Relaxed structures: Ir3Zn on amorphous HfO2

The learned potential PET-MAD made the oxide and the electrode by melting and quenching. DFT then relaxed the atoms toward forces of 0.1 eV/Å.

A periodic stack of oxide and electrode (Hf42Ir63O84Zn21), relaxed in r2SCAN:
210
Lattice="10.5 0 0 0 10.5 0 0 0 26.6742" pbc="T T T"
Hf 0.988 1.377 0.287
O 7.753 5.301 0.392
Hf 10.265 8.514 0.514
Hf 7.729 1.059 0.671
O 5.857 2.103 0.947
O 9.583 1.821 0.979
O 1.186 9.978 1.026
O 10.288 4.75 1.186
O 8.944 9.816 1.272
O 1.376 7.632 1.53
O 6.754 7.365 1.621
O 2.305 5.285 1.691
O 5.619 4.72 1.815
O 3.882 9.521 1.774
O 6.631 10.193 1.882
O 9.459 7.342 2.003
O 1.288 2.33 2.098
O 7.796 3.28 2.234
Hf 9.826 3.208 2.55
Hf 7.445 5.501 2.468
Hf 0.739 6.035 2.689
Hf 5.601 2.955 2.845
Hf 7.944 8.677 2.785
Hf 2.127 9.077 2.805
O 4.016 1.483 3.023
Hf 5.199 10.343 3.245
O 9.318 5.066 3.506
O 1.364 0.203 3.757
Hf 2.317 2.44 3.759
O 1.133 4.162 3.933
O 7.686 6.888 3.946
O 3.996 3.741 3.982
O 6.413 1.498 4.054
O 1.372 7.585 4.133
O 9.354 2.131 4.204
O 3.764 9.166 4.198
O 6.68 4.347 4.315
O 9.032 9.586 4.325
O 6.426 9.067 4.358
Hf 10.345 0.518 5.022
Hf 8.648 5.784 5.331
Hf 7.586 2.47 5.423
Hf 4.836 4.612 5.55
O 1.309 2.148 5.573
O 5.293 6.517 5.717
O 0.141 5.897 5.802
Hf 4.718 8.391 5.754
O 8.456 0.835 6.2
Hf 7.774 9.435 6.181
O 8.728 3.973 6.313
Hf 1.052 4.099 6.267
O 2.932 4.711 6.3
Hf 1.04 7.731 6.299
O 5.839 3.104 6.401
O 8.556 7.503 6.381
O 0.257 9.566 6.42
O 5.777 9.905 6.535
O 2.922 8.277 6.615
Zn 5.691 0.289 8.281
Zn 5.761 3.235 8.313
Zn 8.96 3.625 8.342
Zn 3 5.492 8.303
Zn 9.054 7.377 8.31
Zn 10.255 10.04 8.327
Zn 2.904 8.708 8.631
Zn 5.687 6.101 8.733
Zn 2.737 0.951 8.803
Ir 0.898 4.305 8.982
Ir 1.023 6.97 9.084
Ir 7.915 9.485 9.078
Ir 5.508 8.509 9.414
Ir 7.5 1.744 9.49
Ir 0.224 1.839 9.456
Ir 4.767 1.762 10.114
Ir 9.495 5.568 10.102
Ir 4.367 4.384 10.157
Ir 7.066 4.458 10.194
Ir 3.673 6.973 10.352
Ir 7.431 7.169 10.446
Ir 1.271 10.027 10.357
Ir 2.345 2.775 10.5
Ir 9.793 8.271 10.756
Ir 3.772 9.798 10.825
Ir 9.195 0.325 10.93
Ir 9.112 3.085 11.027
Ir 6.508 10.405 11.11
Ir 1.688 7.723 11.633
Ir 6.661 2.412 11.891
Ir 2.61 5.02 11.993
Ir 5.511 5.712 12.011
Ir 5.337 8.277 12.155
Ir 0.16 4.65 12.425
Ir 8.189 5.583 12.409
Ir 2.359 0.89 12.463
Ir 4.135 2.977 12.47
Zn 7.909 8.374 12.68
Zn 10.46 1.808 12.784
Ir 0.277 9.737 12.792
Zn 4.921 0.456 12.955
Ir 10.232 7.163 13.162
Ir 7.995 0.543 13.271
Ir 8.491 3.188 13.602
Zn 3.174 9.057 13.554
Ir 1.785 3.191 13.913
Ir 2.324 6.63 13.898
Ir 6.494 4.801 14.223
Ir 4.915 6.889 14.367
Zn 6.301 9.305 14.449
Ir 6.274 2.107 14.502
Ir 3.901 4.488 14.708
Ir 3.708 1.643 14.848
Ir 9.343 5.313 14.786
Ir 9.141 9.157 14.846
Ir 1.261 0.697 14.866
Ir 7.514 7.102 15.239
Zn 1.021 8.554 15.178
Ir 10.244 2.742 15.489
Ir 1.302 5.06 15.727
Ir 8.207 0.924 15.883
Ir 7.783 3.55 16.242
Ir 3.171 9.931 16.246
Ir 2.867 7.269 16.333
Ir 5.557 0.329 16.389
Ir 5.688 5.538 16.495
Ir 5.212 2.963 16.679
Ir 5.229 8.286 16.698
Ir 9.809 7.57 16.956
Ir 7.667 9.114 16.977
Ir 3.364 4.787 17.347
Ir 9.643 4.991 17.341
Ir 1.056 0.914 17.428
Zn 3.305 1.815 17.646
Ir 1.199 3.432 17.824
Ir 7.582 6.494 17.786
Ir 9.369 2.262 17.904
Zn 1.447 8.853 17.893
Ir 1.303 6.253 18.154
Zn 9.567 10.114 18.34
Ir 6.889 2.188 18.53
Zn 4.145 6.841 18.567
Zn 6.278 10.236 18.746
Zn 5.17 4.085 18.974
O 6.787 5.526 19.438
O 0.785 6.316 20.136
Hf 6.895 7.409 20.313
O 4.784 7.572 20.302
Hf 0.834 4.21 20.356
O 10.173 10.382 20.401
O 1.898 9.087 20.512
Hf 1.659 0.883 20.607
O 7.541 1.802 20.608
O 2.704 2.775 20.568
O 9.426 4.346 20.598
O 3.869 0.248 20.685
Hf 7.564 3.982 20.671
O 8.683 8.291 20.67
O 6.506 9.789 20.659
O 5.349 3.546 20.941
Hf 0.152 8.056 20.932
Hf 5.553 1.344 21.22
Hf 3.722 8.858 21.358
O 0.505 2.383 21.481
Hf 8.447 10.401 21.54
O 7.183 6.079 21.803
Hf 3.627 3.755 22.047
O 1.935 4.92 21.995
O 1.833 0.447 22.627
O 10.321 6.615 22.641
O 7.422 3.637 22.703
O 10.411 9.034 22.724
O 4.385 2.029 22.764
O 6.669 0.771 22.869
O 2.517 7.761 22.929
O 9.219 1.117 22.983
O 4.554 5.577 23.044
O 4.755 9.003 23.092
O 8.004 9.136 23.127
Hf 0.554 2.073 23.466
Hf 6.55 5.307 23.535
Hf 1.493 6.055 23.552
O 2.407 3.136 23.81
Hf 9.112 7.668 23.949
Hf 1.386 9.497 24.015
Hf 7.815 2.168 24.076
O 6.501 7.439 24.105
Hf 6.384 9.658 24.221
O 9.62 3.23 24.259
Hf 4.31 7.312 24.381
O 5.845 3.235 24.629
O 8.322 5.745 24.642
Hf 4.019 2.263 24.824
O 0.603 0.597 25.008
O 4.991 0.493 25.085
O 0.3 8.164 25.116
O 0.497 5.501 25.233
O 2.879 6.145 25.152
O 2.933 8.887 25.236
O 7.584 0.447 25.453
O 5.577 5.727 25.558
O 8.506 8.158 25.888
O 5.406 8.559 25.926
Hf 9.464 4.415 25.951
O 7.866 2.958 26.054
O 0.942 3.197 26.124
O 2.941 1.202 26.313
O 3.903 3.711 26.305
Hf 6.918 7.073 26.32
Hf 2.184 4.76 26.515
Hf 3.946 9.962 26.494
Hf 6.052 3.951 26.605

A periodic stack of oxide and electrode (Hf42Ir63O84Zn21), relaxed in r2SCAN:
210
Lattice="10.5 0 0 0 10.5 0 0 0 26.6029" pbc="T T T"
Hf 8.542 5.373 0.036
O 7.205 0.865 0.146
O 6.512 4.854 0.148
O 9.922 0.005 0.176
O 4.247 3.532 0.319
Hf 3.226 1.742 0.381
O 1.875 5.814 0.406
Hf 6.673 2.766 0.832
O 8.625 3.412 0.805
Hf 5.769 10.208 0.929
Hf 6.049 6.853 0.986
O 4.572 8.516 1.012
O 1.842 8.321 1.094
O 7.286 8.75 1.208
O 4.195 6.072 1.326
O 10.097 5.376 1.38
O 9.923 8.071 1.539
O 2.525 0.328 1.673
O 5.059 1.552 1.728
Hf 0.242 3.479 1.758
Hf 0.5 9.88 1.757
O 2.356 2.904 1.999
O 7.746 6.177 1.95
Hf 0.904 6.746 2.167
O 0.18 1.482 2.33
O 5.896 4.023 2.382
Hf 3.901 4.332 2.366
O 7.455 2.084 2.829
Hf 8.323 8.082 2.899
O 9.161 10.004 2.939
O 5.813 10.037 2.979
O 1.312 4.857 3.215
O 5.784 7.49 3.243
Hf 4.137 8.724 3.227
Hf 2.356 1.309 3.508
Hf 7.516 4.27 3.538
O 2.517 7.338 3.488
O 9.476 3.484 3.65
O 1.28 9.914 3.709
Hf 9.208 1.279 3.868
Hf 5.723 1.383 3.935
O 3.93 2.665 4.007
O 10.097 7.287 3.969
O 4.192 5.218 4.101
O 3.822 0.066 4.272
O 7.622 5.955 4.586
O 1.006 2.111 4.772
O 7.867 8.451 4.823
O 6.37 3.492 4.942
O 7.484 0.856 4.991
Hf 0.754 4.041 5
O 4.167 8.176 5.245
Hf 3.049 6.427 5.285
Hf 6.112 7.3 5.409
Hf 0.79 9.127 5.485
O 9.907 0.268 5.623
Hf 4.554 3.736 5.834
Hf 9.156 6.685 5.772
O 2.499 4.477 5.863
O 5.044 1.53 6.015
O 9.925 4.931 6.088
O 1.377 7.187 6.201
Hf 8.08 9.935 6.308
O 4.842 5.865 6.354
O 6.055 9.284 6.361
O 2.194 9.973 6.505
Hf 4.239 10.237 6.597
O 9.691 8.487 6.667
O 7.461 6.94 6.887
Zn 0.075 1.503 7.578
Zn 6.413 1.825 7.794
Zn 1.298 6.664 8.233
Ir 6.69 8.265 8.332
Zn 4.836 6.017 8.537
Ir 4.517 3.309 8.718
Zn 9.838 8.589 8.659
Zn 2.056 9.872 8.676
Ir 8.012 0.101 8.85
Ir 7.101 4.274 8.944
Ir 2.042 2.396 9.017
Ir 8.807 2.554 9.036
Ir 4.246 8.599 9.131
Ir 4.226 0.773 9.154
Ir 0.025 4.505 9.299
Ir 2.619 4.917 9.498
Ir 7.898 6.557 9.597
Ir 0.012 0.264 9.818
Ir 6.155 9.789 10.409
Zn 6.201 1.919 10.474
Ir 10.287 6.852 10.527
Ir 2.345 7.55 10.453
Ir 5.633 4.396 10.924
Ir 5.673 7.185 10.919
Ir 8.705 9.021 10.89
Zn 0.182 2.527 10.953
Ir 2.245 0.723 11.099
Zn 3.503 3.011 11.166
Zn 8.69 4.435 11.189
Ir 8.447 1.107 11.36
Zn 0.958 4.795 11.705
Ir 3.56 5.764 11.728
Ir 3.931 9.31 11.688
Ir 0.661 9.001 11.835
Ir 8.032 6.851 12.117
Zn 6.962 3.242 12.77
Zn 6.486 9.131 12.79
Ir 1.857 2.516 13.05
Ir 5.843 5.774 13.106
Ir 0.007 0.61 13.234
Ir 9.662 3.116 13.271
Ir 0.024 6.715 13.3
Ir 2.633 7.653 13.262
Zn 4.36 3.679 13.548
Ir 8.889 8.979 13.638
Ir 2.616 10.485 13.567
Ir 7.949 1.078 13.783
Ir 2.241 5.081 13.88
Ir 8.251 5.263 14.127
Zn 5.476 1.319 14.31
Ir 4.6 9.085 14.457
Zn 0.834 8.912 14.601
Ir 6.881 7.386 14.84
Ir 4.196 6.623 15.093
Ir 3.247 1.985 15.225
Ir 0.537 2.231 15.313
Ir 10.466 4.749 15.314
Ir 7.774 2.978 15.428
Ir 6.061 4.809 15.546
Ir 6.975 10.007 15.457
Ir 9.606 0.036 15.679
Ir 1.554 6.723 15.736
Ir 9.426 7.23 15.67
Ir 3.407 4.353 16.214
Ir 1.921 0.049 16.299
Ir 4.569 0.109 16.58
Ir 5.347 2.59 16.823
Ir 5.728 8.272 16.983
Ir 3.199 8.371 16.995
Ir 9.413 3.431 17.322
Ir 0.384 8.681 17.346
Ir 7.91 1.228 17.392
Ir 7.642 6.441 17.434
Ir 8.278 9.015 17.402
Ir 5.061 5.938 17.594
Zn 1.39 3.801 17.682
Ir 10.447 5.945 17.709
Ir 0.247 1.357 17.841
Ir 3.017 1.884 17.79
Ir 7.049 3.989 17.945
Zn 2.553 6.136 18.059
Zn 6.164 10.315 18.576
Zn 2.062 9.885 18.82
Zn 9.544 10.155 19.253
O 10.29 6.204 19.754
O 2.903 0.875 19.872
O 7.208 4.354 19.928
Hf 8.247 6.189 20.15
Hf 1.281 2.135 20.391
O 7.716 8.04 20.365
O 5.627 10.186 20.493
O 1.765 4.03 20.731
O 10.075 1.975 21.256
O 4.649 2.897 21.32
Hf 4.26 0.855 21.38
Hf 0.933 5.833 21.395
Hf 6.303 4.097 21.679
Hf 6.932 9.145 21.734
O 9.014 9.938 21.695
O 3.001 5.967 21.909
O 9.471 5.684 21.961
O 6.902 5.966 21.958
O 3.109 9.612 22.172
O 2.397 1.88 22.262
O 1.054 7.689 22.402
O 7.811 3.126 22.484
Hf 3.088 3.881 22.525
Hf 8.832 1.297 22.618
O 6.869 0.557 22.676
O 5.327 8.015 22.794
Hf 3.25 7.698 22.981
O 1.029 4.611 23.175
O 4.975 4.627 23.227
Hf 10.069 8.819 23.172
O 8.027 8.18 23.304
O 4.505 0.954 23.474
Hf 9.184 4.441 23.47
O 0.559 0.086 23.641
Hf 2.71 0.148 23.917
O 9.78 2.588 24.016
Hf 6.66 6.909 23.984
O 7.522 5.088 24.42
O 8.626 0.334 24.551
O 3.089 3.665 24.611
O 2.583 6.429 24.626
Hf 6.224 0.758 24.65
O 3.038 8.849 24.754
O 9.979 8.368 25.043
Hf 5.083 4.386 25.242
Hf 1.473 4.816 25.239
O 9.979 5.236 25.19
Hf 10.47 1.286 25.348
O 6.233 2.72 25.276
O 6.452 9.371 25.339
O 5.109 6.576 25.477
O 1.952 1.006 25.583
O 4.545 0.564 26.016
O 7.674 7.141 25.956
Hf 8.424 9.173 25.994
O 0.753 3.072 26.406
Hf 3.129 7.378 26.409

A periodic stack of oxide and electrode (Hf42Ir63O84Zn21), relaxed in r2SCAN:
210
Lattice="10.5 0 0 0 10.5 0 0 0 26.539" pbc="T T T"
O 3.044 7.928 0.235
Hf 1.007 1.064 0.528
Hf 4.755 6.137 0.466
O 0.595 9.539 0.483
O 9.15 7.797 0.609
O 7.244 9.579 0.619
Hf 7.8 4.145 0.673
O 9.279 0.913 0.804
O 6.925 5.932 0.838
Hf 3.78 3.31 0.926
O 5.446 1.773 1.059
Hf 1.075 7.769 1.335
O 1.759 3.874 1.561
O 5.349 7.79 1.6
Hf 7.364 7.803 1.603
Hf 3.927 9.347 1.71
O 2.384 0.126 1.84
O 9.52 3.794 1.869
O 4.264 5.023 2.075
O 0.551 1.615 2.508
O 0.126 6.298 2.487
Hf 9.004 1.745 2.637
O 7.316 3.117 2.559
O 2.769 7.894 2.643
O 3.829 2.647 2.858
O 7.384 0.592 3.062
Hf 5.671 1.731 3.114
O 0.296 8.829 3.063
Hf 0.506 4.333 3.309
O 8.119 8.486 3.313
O 4.774 10.336 3.281
O 7.298 6.029 3.637
Hf 1.049 0.062 3.73
O 2.107 5.634 3.982
Hf 3.717 4.403 4.053
Hf 9.706 7.293 4.1
O 9.515 0.334 4.32
O 9.53 2.882 4.36
O 5.689 3.396 4.415
Hf 7.857 4.188 4.468
O 2.646 9.65 4.526
O 1.9 3.332 4.6
O 9.627 5.302 4.602
Hf 2.713 7.464 4.61
O 4.489 6.32 4.706
Hf 7.627 9.931 4.761
O 6.003 0.921 5.202
Hf 6.413 6.824 5.219
O 0.807 7.628 5.328
O 5.95 8.819 5.254
Hf 4.353 10.09 5.44
O 1.019 1.084 5.65
O 8.376 7.776 5.699
O 6.741 5.02 6.009
O 7.722 2.707 6.074
Hf 9.529 1.65 6.161
O 3.875 3.891 6.223
Hf 5.546 2.617 6.321
Hf 2.18 2.573 6.43
O 3.584 8.389 6.381
O 3.829 1.317 6.463
O 8.347 0.055 6.581
Zn 0.582 7.363 7.141
Ir 8.607 7.262 7.819
Zn 3.846 5.181 7.948
Ir 6.607 5.458 8.031
Zn 6.236 8.049 8.128
Ir 7.432 2.666 8.227
Ir 7.083 0.016 8.329
Ir 3.716 7.836 8.296
Ir 0.344 2.854 8.402
Ir 9.103 4.772 8.385
Ir 1.051 5.31 8.456
Zn 0.352 10.049 8.522
Ir 0.21 7.721 9.548
Ir 9.183 1.134 9.737
Zn 5.267 3.522 9.732
Ir 2.588 3.731 9.772
Zn 8.312 8.977 9.864
Ir 5.171 9.509 9.897
Ir 2.45 9.354 10.025
Ir 1.435 1.312 10.116
Ir 7.915 6.29 10.139
Ir 2.546 6.406 10.137
Ir 5.225 6.362 10.112
Ir 6.613 1.321 10.51
Ir 8.045 3.531 10.457
Ir 3.922 1.245 10.634
Ir 0.014 9.912 11.185
Zn 10.28 2.815 11.537
Ir 6.537 7.912 11.836
Ir 3.866 5.025 11.932
Ir 3.898 7.974 11.872
Zn 1.235 5.016 11.994
Ir 6.501 4.971 12.029
Zn 1.323 7.765 12.01
Zn 9.16 7.799 12.018
Ir 9.166 5.153 12.075
Ir 2.507 2.703 12.307
Ir 7.965 10.229 12.271
Ir 5.25 10.252 12.409
Ir 5.205 2.65 12.483
Ir 2.386 10.36 12.566
Ir 7.933 2.524 12.906
Zn 0.635 1.59 13.616
Ir 0.039 9.367 13.688
Ir 7.774 6.459 13.85
Ir 5.183 6.583 13.839
Ir 2.608 6.437 13.889
Ir 10.439 6.521 13.923
Zn 3.759 1.28 14.297
Ir 6.689 8.849 14.291
Ir 3.687 8.929 14.314
Zn 6.33 1.056 14.388
Ir 3.789 4.026 14.416
Zn 8.903 0.608 14.472
Ir 1.123 4.101 14.487
Ir 6.463 4.162 14.562
Ir 9.1 4.229 14.6
Ir 1.724 0.182 15.438
Ir 1.307 8.071 15.549
Ir 9.016 8.039 15.606
Zn 10.338 2.348 16.025
Ir 7.774 2.38 16.047
Ir 2.511 2.633 16.328
Ir 5.087 2.647 16.29
Ir 4.938 10.215 16.25
Ir 2.476 5.416 16.358
Ir 5.138 5.447 16.43
Ir 7.734 5.656 16.384
Ir 10.338 5.738 16.412
Ir 7.678 10.107 16.444
Ir 3.788 7.636 16.516
Ir 6.346 7.777 16.56
Zn 10.2 9.849 17.003
Ir 2.373 9.454 17.704
Ir 0.904 3.981 17.908
Zn 1.185 7.244 17.929
Ir 6.418 1.19 17.959
Ir 0.992 1.275 17.981
Ir 6.702 3.826 18.123
Ir 3.832 1.03 18.258
Zn 3.896 4.025 18.267
Zn 9.048 4.693 18.413
Zn 4.958 9.045 18.512
Zn 8.891 2.081 18.619
O 3.623 5.478 19.74
O 3.97 2.59 19.783
O 0.649 7.122 19.901
O 0.706 0.805 20.039
Hf 1.667 5.355 20.072
Hf 0.974 9.299 20.096
O 9.352 9.168 20.161
O 5.031 8.179 20.34
O 6.352 4.171 20.377
O 8.117 1.734 20.496
Hf 5.329 6.139 20.536
Hf 5.917 2.08 20.679
O 1.414 3.427 20.7
Hf 2.421 1.663 20.816
O 9.743 5.028 21.09
O 6.317 0.094 21.275
O 2.513 9.93 21.324
O 7.319 6.348 21.375
Hf 8.398 10.388 21.412
Hf 9.381 7.24 21.451
Hf 4.567 9.695 21.654
O 4.16 1.292 22.019
Hf 7.895 4.392 21.954
O 0.392 8.488 22.032
O 1.968 5.5 22.104
O 7.931 8.544 22.35
O 4.744 6.184 22.372
O 6.649 2.805 22.543
Hf 0.625 3.964 22.546
O 9.721 0.454 22.826
O 1.689 2.146 22.846
O 9.299 3.3 23.16
O 9.416 6.288 23.223
O 5.141 8.839 23.342
Hf 6.579 7.238 23.364
Hf 0.771 9.686 23.576
O 6.959 5.124 23.661
O 4.038 3.745 23.845
Hf 3.084 5.705 23.873
O 2.362 7.595 23.996
Hf 3.27 1.792 24.118
O 2.723 10.281 24.189
O 1.345 4.58 24.333
Hf 5.965 3.497 24.384
Hf 9.273 1.855 24.609
O 5.233 1.536 24.662
O 10.101 8.579 24.686
O 7.955 0.305 24.956
O 4.798 6.779 24.96
O 7.538 7.556 25.026
Hf 3.743 8.619 24.973
O 0.195 0.481 25.133
Hf 9.366 6.725 25.175
O 7.553 2.724 25.664
O 0.076 2.721 25.944
O 9.2 4.91 26.019
O 2.712 2.053 26.106
Hf 6.282 0.631 26.164
O 3.075 5.036 26.164
Hf 9.159 9.65 26.226
O 0.693 6.526 26.28
O 5.491 4.153 26.363
Hf 0.912 4.524 26.366
O 4.678 9.909 26.352

A periodic stack of oxide and electrode (Hf42Ir63O84Zn21), relaxed in r2SCAN:
210
Lattice="10.5 0 0 0 10.5 0 0 0 26.4754" pbc="T T T"
Hf 8.248 4.879 0.202
Hf 8.556 9.598 0.172
Hf 5.594 7.086 0.267
O 1.9 0.653 0.622
O 4.454 0.471 0.773
O 6.811 8.823 0.76
O 7.106 0.966 1.03
O 9.706 8.109 1.002
O 1.751 8.4 1.127
O 1.605 5.792 1.195
O 7.105 6.133 1.353
O 4.299 8.384 1.441
O 4.18 5.766 1.484
O 10.457 2.614 1.72
O 2.595 3.438 1.678
O 9.617 5.362 1.69
O 5.035 2.772 1.793
O 9.447 10.467 1.818
O 7.851 3.608 1.947
Hf 5.85 10.078 2.194
Hf 2.824 1.343 2.253
Hf 2.879 7.155 2.329
Hf 8.543 1.796 2.416
Hf 0.674 4.367 2.463
Hf 0.023 8.842 2.712
Hf 4.4 4.215 2.894
O 1.485 10.361 3.073
Hf 8.054 5.69 3.22
O 4.2 0.289 3.31
O 7.142 0.717 3.49
O 1.22 7.36 3.522
O 9.046 7.494 3.546
O 5.909 5.357 3.617
O 2.437 4.962 3.79
O 5.898 8.88 3.782
O 1.891 2.189 3.916
O 9.591 4.497 4.112
O 3.705 7.363 4.226
O 9.392 1.682 4.432
O 4.357 3.232 4.662
O 10.027 9.576 4.661
Hf 0.979 0.493 4.904
Hf 4.537 9.702 5.054
O 7.502 6.538 5.207
Hf 1.905 6.503 5.282
Hf 5.398 6.478 5.31
Hf 7.741 0.741 5.386
Hf 2.38 3.373 5.481
Hf 8.985 7.91 5.588
O 2.609 10.125 5.713
O 5.655 0.758 5.766
O 7.564 2.751 5.873
Hf 9.693 3.454 5.938
O 0.98 4.759 5.921
O 0.777 2.189 6.161
O 0.422 7.515 6.176
O 5.308 8.262 6.315
Hf 5.427 2.783 6.401
O 5.719 4.78 6.426
O 3.489 6.122 6.444
O 8.03 9.494 6.365
O 3.477 2.69 6.97
Zn 7.092 5.119 7.733
Zn 6.184 8.204 8.002
Ir 7.779 2.27 8.071
Zn 0.461 7.833 8.072
Zn 3.86 6.537 8.292
Zn 3.27 10.032 8.306
Zn 8.348 10.179 8.294
Ir 9.347 4.635 8.517
Ir 8.584 7.076 8.729
Ir 3.025 2.083 8.925
Zn 5.451 1.387 9.093
Zn 10.19 2.317 9.106
Zn 1.56 4.244 9.422
Zn 1.076 0.316 9.525
Zn 4.344 4.094 9.662
Ir 6.139 6.261 9.779
Ir 4.517 8.417 9.978
Ir 1.964 8.494 9.956
Ir 7.17 3.784 10.156
Ir 0.265 6.402 10.169
Ir 9.829 8.978 10.192
Ir 7.193 8.691 10.273
Ir 7.632 0.988 10.365
Ir 2.983 6.194 10.587
Ir 3.61 0.276 10.84
Ir 9.641 4.085 11.008
Ir 1.882 2.224 11.192
Zn 8.388 6.471 11.322
Ir 10.012 1.246 11.44
Ir 5.481 2.238 11.55
Ir 5.386 4.838 11.841
Ir 5.947 10.225 11.94
Ir 1.372 4.73 12.116
Ir 5.682 7.412 12.069
Zn 1.165 9.904 12.06
Ir 8.514 9.679 12.316
Zn 1.256 7.314 12.51
Ir 3.501 8.643 12.629
Ir 7.79 1.832 12.822
Ir 3.472 3.313 12.871
Ir 7.808 4.471 12.891
Ir 3.403 5.956 13.281
Ir 3.968 0.66 13.396
Ir 10.095 3.166 13.4
Ir 7.738 7.514 13.65
Zn 9.853 5.795 13.723
Ir 1.686 1.711 13.953
Zn 9.803 0.661 14.135
Zn 5.86 3.307 14.133
Ir 10.163 8.533 14.124
Zn 5.612 8.99 14.138
Ir 5.816 5.878 14.181
Ir 1.928 9.738 14.513
Zn 6.306 0.87 14.654
Ir 1.665 4.354 14.702
Ir 8.408 3.438 15.33
Ir 3.823 7.477 15.335
Ir 8.067 9.588 15.27
Ir 1.213 6.856 15.387
Ir 3.859 2.305 15.486
Ir 8.947 6.969 15.898
Ir 4.125 10.205 15.901
Ir 0.185 2.39 16.035
Ir 4.191 4.854 15.99
Ir 6.446 7.811 16.191
Ir 6.924 5.206 16.362
Ir 10.392 10.017 16.501
Ir 10.397 4.893 16.624
Ir 6.299 2.619 16.676
Ir 2.039 0.879 16.836
Ir 8.457 1.295 16.782
Ir 2.195 8.812 16.951
Ir 2.196 3.595 17.163
Ir 6.329 10.395 17.17
Ir 2.716 6.309 17.536
Ir 0.199 7.352 17.726
Zn 8.37 8.841 17.823
Ir 4.264 1.582 17.928
Ir 4.54 8.59 17.971
Ir 8.323 6.117 18.291
Ir 5.533 6.351 18.253
Zn 9.313 3.388 18.411
Ir 6.668 4.042 18.631
Ir 4.072 4.259 18.603
Hf 0.827 10.102 19.248
O 0.382 8.139 19.637
O 0.963 1.617 19.874
O 4.76 1.036 20.019
O 2.649 10.091 20.215
O 9.572 3.387 20.386
O 8.78 5.993 20.394
O 6.725 8.984 20.361
O 3.811 3.574 20.522
Hf 6.915 7.041 20.636
Hf 4.616 9.412 20.641
O 9.679 10.359 20.572
Hf 2.851 1.691 20.659
O 6.655 4.044 20.678
O 7.762 1.527 21.068
Hf 3.643 5.576 21.109
O 4.881 7.24 21.066
O 1.8 6.082 21.245
Hf 0.091 7.089 21.293
Hf 10.025 1.69 21.395
Hf 5.896 2.227 21.365
Hf 8.408 4.39 21.693
Hf 7.926 9.976 21.798
O 8.643 8.008 21.898
O 5.928 0.123 22.094
O 1.587 1.083 22.239
O 4.04 1.959 22.45
O 0.752 8.506 22.475
O 7.067 5.921 22.639
O 3.746 9.289 22.569
O 4.377 4.994 22.838
O 9.764 5.778 22.851
O 9.468 3.141 22.978
O 8.96 0.633 23.118
O 6.815 3.216 23.107
O 1.679 3.699 23.071
Hf 1.893 9.802 23.335
O 7.045 8.845 23.656
Hf 8.342 7.25 23.867
Hf 5.291 9.905 23.927
Hf 2.692 2.259 23.97
Hf 5.839 4.872 24.077
Hf 0.288 4.511 24.222
Hf 8.203 2.057 24.33
O 1.119 0.995 24.582
O 3.519 0.254 24.684
O 6.376 0.968 24.82
O 1.665 5.853 25.114
O 9.431 8.512 25.069
O 1.749 8.735 25.099
O 7.014 6.315 25.225
O 4.113 3.083 25.357
O 9.575 5.962 25.427
O 4.764 8.542 25.406
O 9.481 3.359 25.491
O 4.582 5.691 25.544
O 1.543 3.334 25.634
O 6.86 3.585 25.713
O 9.123 0.871 25.796
Hf 0.527 7.387 26.064
Hf 0.388 1.755 26.268
Hf 2.933 4.738 26.327
Hf 3.179 9.525 26.396
Hf 5.62 2.065 26.454
